Relaxed structures from a DFT study of As substituting for Si at the Σ7 (321)[-111] symmetric tilt grain boundary in diamond-cubic Si

They can include metastable forms and reference structures, such as a clean host or a free molecule. Learned potentials proposed many of the starting structures, and made any amorphous part.

A periodic cell (AsSi251, charge +1), relaxed in r2SCAN:
252
Lattice="12.5729 -5.8805 0 3.1432 11.7609 0 0 0 30.6674" pbc="T T T"
Si 6.676 -1.772 0.156
Si 3.533 4.109 0.157
Si 12.963 4.109 0.157
Si 5.877 0.253 0.952
Si 2.734 6.134 0.953
Si 12.164 6.133 0.955
Si 3.556 0.429 1.09
Si 12.986 0.429 1.091
Si 9.843 6.31 1.091
Si 13.009 -3.333 1.231
Si 9.866 2.548 1.23
Si 6.722 8.428 1.23
Si 2.772 2.525 1.685
Si 12.201 2.525 1.685
Si 9.058 8.406 1.685
Si 9.789 -1.375 2.037
Si 6.646 4.507 2.037
Si 3.503 10.389 2.038
Si 12.121 -1.381 2.207
Si 8.977 4.5 2.206
Si 5.835 10.381 2.207
Si 12.252 -5.075 2.733
Si 9.108 0.804 2.729
Si 5.965 6.685 2.73
Si 6.783 0.823 2.988
Si 3.641 6.704 2.988
Si 13.07 6.703 2.991
Si 9.041 -2.964 3.615
Si 5.898 2.916 3.614
Si 2.755 8.797 3.614
Si 6.694 -2.931 3.808
Si 3.551 2.948 3.808
Si 12.982 2.949 3.808
Si 3.553 -0.885 4.367
Si 12.983 -0.886 4.367
Si 5.923 -0.824 4.44
Si 9.838 4.996 4.367
Si 2.78 5.056 4.439
Si 12.208 5.054 4.442
Si 0.432 1.225 4.998
Si 9.859 1.222 4.992
Si 6.716 7.104 4.993
Si 12.198 1.205 5.147
Si 2.771 1.206 5.153
Si 9.055 7.087 5.151
Si 12.215 -2.571 5.804
Si 9.855 -2.531 5.783
Si 9.07 3.305 5.796
Si 6.709 3.351 5.783
Si 3.57 9.233 5.781
Si 5.931 9.187 5.801
Si 9.064 -0.438 6.507
Si 5.923 5.444 6.509
Si 15.354 5.443 6.511
Si 6.705 -0.413 6.6
Si 3.565 5.466 6.597
Si 12.996 5.472 6.601
Si 9.058 -4.183 7.271
Si 3.56 1.642 7.326
Si 12.997 1.641 7.317
Si 5.918 1.697 7.272
Si 9.846 7.526 7.322
Si 2.778 7.577 7.266
Si 13.002 -2.15 7.992
Si 5.923 -2.114 8.023
Si 9.849 3.737 7.983
Si 2.783 3.766 8.022
Si 12.201 3.756 8.009
Si 6.712 9.612 7.987
Si 9.844 -0.053 8.723
Si 12.204 -0.057 8.743
Si 0.42 -0.038 8.723
Si 6.704 5.839 8.723
Si 2.783 -0.063 8.755
Si 9.065 5.822 8.75
Si 9.849 -3.759 9.438
Si 12.206 -3.826 9.435
Si 9.061 2.048 9.411
Si 6.696 2.124 9.447
Si 5.925 7.935 9.431
Si 3.566 8.003 9.434
Si 6.698 -1.681 10.203
Si 3.557 4.195 10.202
Si 13.012 4.245 10.165
Si 9.047 -1.691 10.253
Si 5.909 4.2 10.252
Si 2.787 10.072 10.258
Si 13.036 0.304 10.921
Si 3.581 0.358 10.931
Si 5.94 0.46 10.905
Si 9.861 6.244 10.926
Si 2.818 6.348 10.906
Si 12.217 6.355 10.917
Si 12.986 -3.421 11.604
Si 2.783 2.46 11.59
Si 9.767 2.456 11.604
As 12.212 2.464 11.593
Si 6.694 8.338 11.605
Si 9.064 8.345 11.59
Si 5.882 10.42 12.35
Si 12.152 -1.348 12.371
Si 9.016 4.557 12.358
Si 9.827 -1.275 12.481
Si 6.685 4.606 12.483
Si 3.557 10.499 12.485
Si 6.727 0.928 13.083
Si 3.597 6.793 13.089
Si 13.025 6.817 13.088
Si 12.239 -5.018 13.18
Si 9.09 0.846 13.191
Si 5.957 6.739 13.178
Si 6.852 -3.002 13.687
Si 3.711 2.875 13.688
Si 13.15 2.912 13.747
Si 9.133 -2.899 14.069
Si 5.993 2.977 14.066
Si 2.873 8.853 14.054
Si 5.911 -0.944 14.185
Si 2.767 4.929 14.187
Si 12.174 4.962 14.184
Si 3.639 -1.655 14.463
Si 13.072 -1.663 14.472
Si 9.914 4.226 14.469
Si 13.019 -3.965 15.177
Si 9.862 1.922 15.177
Si 6.73 7.802 15.173
Si 2.756 1.77 15.494
Si 12.166 1.754 15.499
Si 9.039 7.656 15.495
Si 3.551 -0.255 16.294
Si 12.983 -0.261 16.3
Si 9.831 5.631 16.298
Si 5.873 -0.428 16.428
Si 2.733 5.451 16.428
Si 12.154 5.452 16.431
Si 8.989 -2.547 16.577
Si 5.847 3.334 16.576
Si 2.703 9.211 16.572
Si 6.653 -2.524 17.027
Si 3.51 3.353 17.026
Si 12.938 3.352 17.017
Si 12.21 -4.507 17.38
Si 9.062 1.372 17.385
Si 5.926 7.256 17.379
Si 9.878 -4.5 17.548
Si 6.731 1.38 17.55
Si 3.594 7.259 17.547
Si 9.747 -0.805 18.076
Si 6.602 5.078 18.075
Si 3.462 10.958 18.071
Si 2.644 -0.823 18.329
Si 12.072 -0.824 18.335
Si 8.927 5.058 18.333
Si 12.958 -2.918 18.958
Si 9.813 2.965 18.957
Si 6.671 8.845 18.958
Si 12.161 2.928 19.145
Si 2.732 2.932 19.15
Si 9.018 8.813 19.151
Si 5.872 0.885 19.712
Si 2.731 6.767 19.71
Si 12.159 6.765 19.71
Si 3.502 0.824 19.782
Si 12.934 0.824 19.784
Si 9.79 6.706 19.783
Si 8.995 -1.223 20.339
Si 5.852 4.658 20.338
Si 15.282 4.656 20.335
Si 6.656 -1.206 20.494
Si 3.513 4.675 20.493
Si 12.943 4.673 20.489
Si 12.144 -3.351 21.127
Si 9.784 -3.307 21.143
Si 9.001 2.529 21.126
Si 6.64 2.574 21.143
Si 5.858 8.41 21.126
Si 3.498 8.454 21.143
Si 0.361 0.437 21.851
Si 2.719 0.413 21.942
Si 9.79 0.437 21.853
Si 12.149 0.413 21.943
Si 6.647 6.318 21.853
Si 9.005 6.293 21.942
Si 12.939 -1.697 22.613
Si 9.796 4.184 22.612
Si 6.653 10.064 22.613
Si 5.865 -1.644 22.666
Si 2.722 4.237 22.665
Si 12.151 4.236 22.663
Si 9 -3.732 23.329
Si 5.857 2.149 23.329
Si 2.714 8.03 23.329
Si 3.503 2.116 23.362
Si 12.933 2.116 23.363
Si 9.789 7.996 23.363
Si 9.005 0.042 24.066
Si 6.644 0.062 24.092
Si 3.501 5.943 24.091
Si 5.862 5.923 24.066
Si 12.931 5.942 24.089
Si 15.292 5.922 24.064
Si 9.794 -2.053 24.768
Si 12.152 -2.123 24.782
Si 6.651 3.828 24.768
Si 9.009 3.757 24.782
Si 5.866 9.638 24.783
Si 3.508 9.709 24.768
Si 2.724 1.681 25.542
Si 12.154 1.68 25.543
Si 9.011 7.561 25.543
Si 12.948 -4.195 25.587
Si 9.805 1.685 25.588
Si 6.661 7.566 25.589
Si 3.487 -0.46 26.24
Si 12.917 -0.46 26.24
Si 9.774 5.42 26.24
Si 5.845 -0.358 26.268
Si 2.702 5.523 26.268
Si 12.132 5.522 26.267
Si 6.649 -2.46 26.921
Si 9.019 -2.458 26.941
Si 3.506 3.421 26.92
Si 5.876 3.423 26.941
Si 12.936 3.421 26.921
Si 2.733 9.304 26.941
Si 9.84 -4.539 27.682
Si 6.696 1.342 27.682
Si 3.553 7.223 27.682
Si 12.165 -4.611 27.817
Si 9.021 1.269 27.818
Si 5.878 7.15 27.818
Si 2.695 -0.922 28.419
Si 12.125 -0.922 28.42
Si 8.982 4.958 28.419
Si 9.767 -0.856 28.508
Si 6.624 5.025 28.508
Si 3.481 10.906 28.508
Si 2.576 3.002 29.018
Si 12.006 3.003 29.018
Si 8.863 8.882 29.018
Si 12.866 -2.975 29.39
Si 9.723 2.905 29.39
Si 6.58 8.786 29.39
Si 3.521 0.947 29.515
Si 12.951 0.947 29.515
Si 9.808 6.827 29.515
Si 5.791 1.658 29.792
Si 2.648 7.539 29.793
Si 12.078 7.538 29.793
Si 8.985 -1.919 30.499
Si 5.841 3.962 30.5
Si 2.698 9.844 30.5

A periodic cell (AsSi251, charge +1), relaxed in r2SCAN:
252
Lattice="12.5729 -5.8805 0 3.1432 11.7609 0 0 0 30.6674" pbc="T T T"
Si 6.676 -1.771 0.158
Si 3.533 4.11 0.159
Si 12.962 4.11 0.159
Si 5.878 0.254 0.956
Si 2.735 6.135 0.955
Si 12.164 6.134 0.957
Si 3.556 0.43 1.092
Si 12.986 0.429 1.09
Si 9.842 6.31 1.092
Si 13.01 -3.332 1.236
Si 9.866 2.548 1.236
Si 6.723 8.428 1.236
Si 2.773 2.526 1.688
Si 12.202 2.526 1.687
Si 9.059 8.407 1.687
Si 9.79 -1.373 2.041
Si 6.647 4.507 2.041
Si 3.504 10.388 2.041
Si 12.122 -1.379 2.21
Si 8.979 4.501 2.21
Si 5.835 10.382 2.21
Si 12.252 -5.076 2.734
Si 9.108 0.805 2.734
Si 5.965 6.685 2.734
Si 6.784 0.823 2.992
Si 3.64 6.704 2.991
Si 13.07 6.704 2.992
Si 9.042 -2.964 3.618
Si 5.899 2.917 3.618
Si 2.755 8.797 3.618
Si 6.695 -2.931 3.811
Si 3.552 2.949 3.811
Si 12.982 2.949 3.81
Si 3.553 -0.885 4.371
Si 12.983 -0.885 4.371
Si 5.923 -0.824 4.443
Si 9.84 4.996 4.371
Si 2.78 5.056 4.443
Si 12.21 5.056 4.443
Si 0.431 1.223 4.997
Si 9.861 1.223 4.997
Si 6.718 7.104 4.998
Si 2.77 1.206 5.154
Si 12.2 1.206 5.153
Si 9.057 7.087 5.154
Si 12.216 -2.574 5.804
Si 9.856 -2.529 5.786
Si 9.073 3.306 5.803
Si 6.712 3.351 5.786
Si 3.569 9.231 5.787
Si 5.929 9.187 5.803
Si 9.066 -0.437 6.512
Si 5.923 5.443 6.513
Si 15.352 5.443 6.512
Si 6.707 -0.413 6.602
Si 3.565 5.468 6.602
Si 12.994 5.468 6.602
Si 9.06 -4.184 7.272
Si 3.562 1.644 7.326
Si 12.992 1.644 7.325
Si 5.917 1.697 7.272
Si 9.848 7.524 7.326
Si 2.774 7.577 7.273
Si 5.923 -2.116 8.022
Si 13 -2.149 7.99
Si 9.856 3.731 7.989
Si 2.781 3.765 8.023
Si 12.21 3.764 8.023
Si 6.713 9.612 7.989
Si 12.212 -0.062 8.75
Si 0.422 -0.042 8.725
Si 9.851 -0.041 8.725
Si 6.708 5.838 8.725
Si 2.783 -0.062 8.751
Si 9.069 5.818 8.752
Si 9.847 -3.757 9.442
Si 12.205 -3.829 9.428
Si 6.704 2.123 9.442
Si 9.063 2.053 9.429
Si 5.92 7.933 9.428
Si 3.562 8.004 9.443
Si 6.701 -1.68 10.202
Si 9.051 -1.686 10.246
Si 3.56 4.2 10.203
Si 5.91 4.195 10.249
Si 12.989 4.199 10.203
Si 2.765 10.076 10.248
Si 3.582 0.357 10.928
Si 13.012 0.359 10.926
Si 5.94 0.461 10.9
Si 9.867 6.237 10.929
Si 2.797 6.34 10.901
Si 12.225 6.34 10.898
Si 12.98 -3.423 11.602
Si 2.778 2.459 11.581
Si 9.837 2.457 11.602
Si 12.207 2.459 11.582
Si 6.694 8.337 11.601
Si 9.064 8.34 11.58
Si 12.156 -1.341 12.336
Si 9.019 4.538 12.346
Si 5.876 10.419 12.343
Si 9.832 -1.269 12.475
Si 6.693 4.611 12.479
Si 3.551 10.49 12.477
Si 6.731 0.922 13.08
Si 3.591 6.803 13.08
Si 13.015 6.801 13.078
Si 12.229 -5.029 13.167
Si 9.089 0.856 13.17
Si 5.949 6.735 13.171
Si 6.848 -3.003 13.678
Si 3.707 2.88 13.679
Si 13.139 2.876 13.679
Si 9.132 -2.906 14.045
Si 2.849 8.855 14.05
Si 5.99 2.975 14.051
Si 5.907 -0.946 14.178
Si 2.763 4.936 14.179
Si 12.194 4.932 14.177
Si 13.064 -1.654 14.444
Si 3.638 -1.66 14.453
Si 9.924 4.222 14.458
Si 13.026 -3.954 15.15
Si 9.87 1.916 15.164
Si 6.73 7.797 15.162
Si 2.757 1.766 15.485
Si 12.178 1.779 15.491
Si 9.039 7.652 15.486
Si 3.553 -0.258 16.282
Si 12.991 -0.252 16.271
Si 9.841 5.629 16.286
Si 5.873 -0.43 16.42
Si 12.165 5.448 16.42
Si 2.735 5.46 16.424
Si 8.983 -2.546 16.552
Si 5.861 3.333 16.562
Si 2.704 9.217 16.557
Si 6.649 -2.527 17.019
Si 3.518 3.36 17
Si 12.945 3.354 17.023
Si 12.181 -4.544 17.334
Si 9.072 1.377 17.372
Si 5.931 7.256 17.369
Si 6.736 1.376 17.543
Si 3.6 7.269 17.542
Si 9.856 -4.492 17.55
Si 9.724 -0.816 18.07
Si 6.607 5.077 18.065
Si 3.467 10.944 18.079
Si 2.649 -0.827 18.317
Si 12.052 -0.759 18.306
Si 8.934 5.059 18.321
As 12.961 -2.911 18.954
Si 9.812 2.964 18.955
Si 6.672 8.84 18.954
Si 2.804 2.933 19.144
Si 12.158 2.933 19.142
Si 9.019 8.813 19.144
Si 5.877 0.891 19.705
Si 2.737 6.776 19.701
Si 12.153 6.757 19.71
Si 3.501 0.804 19.787
Si 12.943 0.834 19.798
Si 9.783 6.704 19.781
Si 8.988 -1.214 20.338
Si 5.857 4.656 20.328
Si 15.277 4.654 20.336
Si 6.647 -1.206 20.493
Si 3.513 4.692 20.505
Si 12.939 4.669 20.497
Si 9.765 -3.304 21.135
Si 9 2.534 21.124
Si 6.639 2.575 21.145
Si 5.86 8.411 21.123
Si 3.5 8.456 21.148
Si 12.126 -3.354 21.184
Si 0.369 0.423 21.852
Si 2.726 0.413 21.95
Si 9.784 0.441 21.856
Si 12.142 0.422 21.948
Si 6.643 6.318 21.852
Si 9.003 6.292 21.94
Si 12.949 -1.676 22.625
Si 9.792 4.184 22.615
Si 6.654 10.06 22.616
Si 5.866 -1.641 22.667
Si 2.729 4.238 22.675
Si 12.148 4.239 22.668
Si 9.002 -3.73 23.333
Si 5.86 2.151 23.332
Si 2.714 8.032 23.332
Si 3.506 2.116 23.37
Si 12.933 2.121 23.37
Si 9.787 7.996 23.361
Si 9.004 0.045 24.069
Si 6.643 0.063 24.096
Si 3.503 5.948 24.099
Si 5.864 5.924 24.067
Si 12.928 5.943 24.094
Si 15.289 5.928 24.069
Si 12.148 -2.124 24.789
Si 9.791 -2.049 24.772
Si 6.651 3.83 24.773
Si 9.009 3.759 24.786
Si 5.867 9.639 24.786
Si 3.509 9.712 24.769
Si 2.725 1.682 25.549
Si 12.152 1.683 25.547
Si 9.013 7.563 25.544
Si 12.949 -4.194 25.594
Si 9.803 1.688 25.593
Si 6.663 7.567 25.591
Si 3.487 -0.459 26.245
Si 12.917 -0.457 26.244
Si 9.773 5.422 26.244
Si 5.845 -0.356 26.273
Si 2.703 5.525 26.273
Si 12.131 5.525 26.272
Si 6.648 -2.458 26.924
Si 9.018 -2.456 26.945
Si 3.506 3.423 26.926
Si 5.876 3.425 26.945
Si 12.935 3.423 26.924
Si 2.732 9.308 26.943
Si 9.839 -4.536 27.685
Si 6.696 1.344 27.686
Si 3.554 7.227 27.683
Si 12.164 -4.609 27.823
Si 9.021 1.271 27.822
Si 5.88 7.152 27.82
Si 2.695 -0.922 28.424
Si 12.124 -0.923 28.422
Si 8.981 4.959 28.422
Si 9.766 -0.854 28.512
Si 6.623 5.026 28.512
Si 3.48 10.907 28.512
Si 2.575 3.003 29.022
Si 12.005 3.004 29.021
Si 8.862 8.884 29.021
Si 12.866 -2.974 29.396
Si 9.722 2.907 29.395
Si 6.579 8.787 29.395
Si 3.521 0.948 29.517
Si 12.951 0.949 29.515
Si 9.807 6.828 29.517
Si 5.791 1.659 29.797
Si 2.648 7.54 29.795
Si 12.077 7.539 29.796
Si 8.985 -1.918 30.504
Si 5.842 3.963 30.504
Si 2.698 9.844 30.503

A periodic cell (AsSi251, charge +1), relaxed in r2SCAN:
252
Lattice="12.5729 -5.8805 0 3.1432 11.7609 0 0 0 30.6674" pbc="T T T"
Si 6.676 -1.771 0.159
Si 3.533 4.11 0.158
Si 12.963 4.109 0.158
Si 5.878 0.253 0.956
Si 2.735 6.134 0.956
Si 12.164 6.134 0.956
Si 3.556 0.429 1.092
Si 12.986 0.43 1.092
Si 9.843 6.31 1.092
Si 13.01 -3.332 1.236
Si 9.867 2.548 1.236
Si 6.723 8.429 1.235
Si 2.773 2.526 1.687
Si 12.203 2.526 1.687
Si 9.059 8.407 1.687
Si 9.79 -1.373 2.041
Si 6.647 4.508 2.041
Si 3.504 10.388 2.04
Si 12.122 -1.379 2.21
Si 8.979 4.501 2.21
Si 5.835 10.382 2.209
Si 12.252 -5.076 2.734
Si 9.109 0.805 2.734
Si 5.966 6.686 2.734
Si 6.784 0.824 2.991
Si 3.641 6.705 2.991
Si 13.07 6.704 2.991
Si 9.042 -2.963 3.617
Si 5.899 2.917 3.617
Si 2.756 8.798 3.617
Si 6.696 -2.931 3.81
Si 3.552 2.95 3.81
Si 12.982 2.95 3.811
Si 3.554 -0.884 4.37
Si 12.984 -0.884 4.37
Si 5.924 -0.824 4.443
Si 9.84 4.997 4.37
Si 2.78 5.057 4.442
Si 12.21 5.057 4.442
Si 0.432 1.224 4.997
Si 9.861 1.224 4.997
Si 6.718 7.105 4.997
Si 2.771 1.207 5.153
Si 12.2 1.207 5.154
Si 9.057 7.088 5.153
Si 12.216 -2.573 5.803
Si 9.856 -2.528 5.785
Si 9.073 3.308 5.803
Si 6.713 3.352 5.785
Si 3.57 9.234 5.786
Si 5.931 9.188 5.803
Si 9.067 -0.436 6.512
Si 5.924 5.445 6.511
Si 15.353 5.445 6.514
Si 6.708 -0.412 6.601
Si 3.565 5.47 6.601
Si 12.995 5.47 6.601
Si 9.062 -4.182 7.272
Si 3.563 1.645 7.324
Si 12.992 1.645 7.325
Si 5.918 1.698 7.271
Si 9.849 7.526 7.325
Si 2.774 7.579 7.271
Si 5.926 -2.114 8.024
Si 13 -2.148 7.988
Si 9.857 3.733 7.988
Si 2.781 3.766 8.021
Si 12.211 3.767 8.021
Si 6.715 9.615 7.989
Si 0.422 -0.039 8.727
Si 9.852 -0.041 8.725
Si 6.709 5.84 8.723
Si 2.783 -0.06 8.751
Si 12.212 -0.061 8.75
Si 9.07 5.82 8.75
Si 9.849 -3.755 9.442
Si 12.207 -3.824 9.43
Si 6.705 2.124 9.441
Si 9.064 2.054 9.427
Si 5.92 7.935 9.426
Si 3.562 8.008 9.44
Si 6.706 -1.679 10.204
Si 3.561 4.2 10.2
Si 5.91 4.196 10.245
Si 12.989 4.204 10.201
Si 2.765 10.078 10.249
Si 9.057 -1.684 10.251
Si 3.584 0.361 10.926
Si 13.01 0.359 10.927
Si 5.941 0.462 10.899
Si 9.869 6.24 10.927
Si 2.794 6.341 10.891
Si 12.227 6.344 10.9
Si 12.983 -3.419 11.604
Si 2.78 2.462 11.582
Si 9.836 2.458 11.601
Si 12.207 2.461 11.576
Si 6.697 8.342 11.597
Si 9.066 8.342 11.582
Si 9.02 4.541 12.341
Si 5.876 10.423 12.34
Si 12.166 -1.338 12.351
Si 9.837 -1.27 12.485
Si 6.695 4.609 12.474
Si 3.551 10.5 12.478
Si 6.734 0.922 13.078
Si 3.594 6.807 13.066
Si 13.017 6.807 13.08
Si 12.233 -5.018 13.172
Si 9.091 0.856 13.169
Si 5.95 6.735 13.159
Si 6.844 -3.001 13.683
Si 3.713 2.877 13.68
Si 13.131 2.882 13.676
Si 5.996 2.975 14.049
Si 2.843 8.852 14.035
Si 9.129 -2.906 14.057
Si 5.909 -0.943 14.182
Si 2.774 4.94 14.162
Si 12.191 4.938 14.177
Si 13.073 -1.655 14.466
Si 3.636 -1.641 14.452
Si 9.92 4.224 14.453
Si 6.724 7.81 15.145
Si 13.015 -3.961 15.168
Si 9.859 1.921 15.164
Si 2.751 1.783 15.49
Si 12.168 1.782 15.48
Si 9.037 7.655 15.498
Si 3.551 -0.245 16.287
Si 12.947 -0.242 16.291
Si 9.836 5.624 16.285
Si 5.872 -0.427 16.424
Si 2.682 5.41 16.407
Si 12.162 5.455 16.42
Si 2.682 9.257 16.545
Si 8.988 -2.55 16.565
Si 5.856 3.33 16.557
Si 6.653 -2.523 17.024
Si 3.526 3.347 17.037
Si 12.921 3.35 17.026
Si 12.205 -4.508 17.37
Si 9.066 1.374 17.373
Si 5.99 7.251 17.368
Si 9.874 -4.5 17.548
Si 6.734 1.378 17.548
As 3.591 7.251 17.554
Si 9.735 -0.808 18.07
Si 6.607 5.056 18.073
Si 3.465 10.962 18.086
Si 2.647 -0.817 18.322
Si 12.061 -0.834 18.327
Si 8.936 5.062 18.325
Si 12.953 -2.925 18.957
Si 9.805 2.961 18.956
Si 6.67 8.855 18.966
Si 2.726 2.922 19.15
Si 9.021 8.811 19.146
Si 12.153 2.938 19.153
Si 5.874 0.884 19.709
Si 12.158 6.767 19.709
Si 3.505 0.819 19.788
Si 12.904 0.821 19.776
Si 2.701 6.747 19.779
Si 9.788 6.704 19.785
Si 8.992 -1.225 20.336
Si 5.86 4.657 20.342
Si 15.274 4.663 20.341
Si 6.652 -1.207 20.496
Si 3.522 4.65 20.499
Si 12.936 4.677 20.499
Si 12.14 -3.352 21.127
Si 9.78 -3.307 21.145
Si 9.001 2.53 21.127
Si 6.64 2.569 21.146
Si 5.863 8.407 21.131
Si 3.504 8.469 21.15
Si 0.36 0.438 21.858
Si 2.718 0.412 21.945
Si 9.786 0.435 21.852
Si 12.147 0.41 21.948
Si 6.65 6.316 21.859
Si 9.008 6.293 21.945
Si 12.936 -1.701 22.615
Si 9.793 4.182 22.617
Si 6.653 10.065 22.618
Si 5.865 -1.644 22.668
Si 2.717 4.237 22.674
Si 12.149 4.237 22.671
Si 8.999 -3.732 23.332
Si 5.857 2.149 23.332
Si 2.709 8.025 23.334
Si 3.503 2.114 23.366
Si 12.929 2.116 23.366
Si 9.789 7.996 23.367
Si 9.006 0.042 24.067
Si 6.644 0.062 24.094
Si 3.502 5.941 24.097
Si 5.862 5.922 24.071
Si 12.929 5.943 24.096
Si 15.289 5.922 24.069
Si 9.793 -2.053 24.771
Si 12.151 -2.124 24.786
Si 6.65 3.827 24.773
Si 9.008 3.757 24.787
Si 5.865 9.636 24.786
Si 3.507 9.708 24.77
Si 2.723 1.681 25.546
Si 12.152 1.679 25.547
Si 9.01 7.56 25.546
Si 12.947 -4.196 25.592
Si 9.803 1.685 25.592
Si 6.661 7.566 25.593
Si 3.487 -0.46 26.243
Si 12.916 -0.461 26.244
Si 9.773 5.42 26.245
Si 5.845 -0.357 26.271
Si 2.701 5.522 26.273
Si 12.131 5.523 26.273
Si 6.648 -2.46 26.924
Si 9.018 -2.457 26.944
Si 3.505 3.421 26.924
Si 5.875 3.423 26.945
Si 12.934 3.42 26.924
Si 2.731 9.302 26.942
Si 9.839 -4.538 27.685
Si 6.696 1.343 27.685
Si 3.553 7.223 27.685
Si 12.164 -4.611 27.822
Si 9.021 1.27 27.822
Si 5.878 7.15 27.822
Si 2.695 -0.923 28.422
Si 12.124 -0.923 28.423
Si 8.981 4.958 28.423
Si 9.766 -0.856 28.512
Si 6.623 5.025 28.512
Si 3.48 10.905 28.509
Si 2.575 3.002 29.021
Si 12.005 3.002 29.021
Si 8.862 8.883 29.021
Si 12.865 -2.975 29.395
Si 9.722 2.905 29.395
Si 6.579 8.787 29.395
Si 3.521 0.947 29.517
Si 12.95 0.947 29.517
Si 9.807 6.828 29.517
Si 5.791 1.658 29.796
Si 2.647 7.539 29.796
Si 12.077 7.539 29.796
Si 8.985 -1.918 30.503
Si 5.841 3.962 30.504
Si 2.698 9.843 30.502
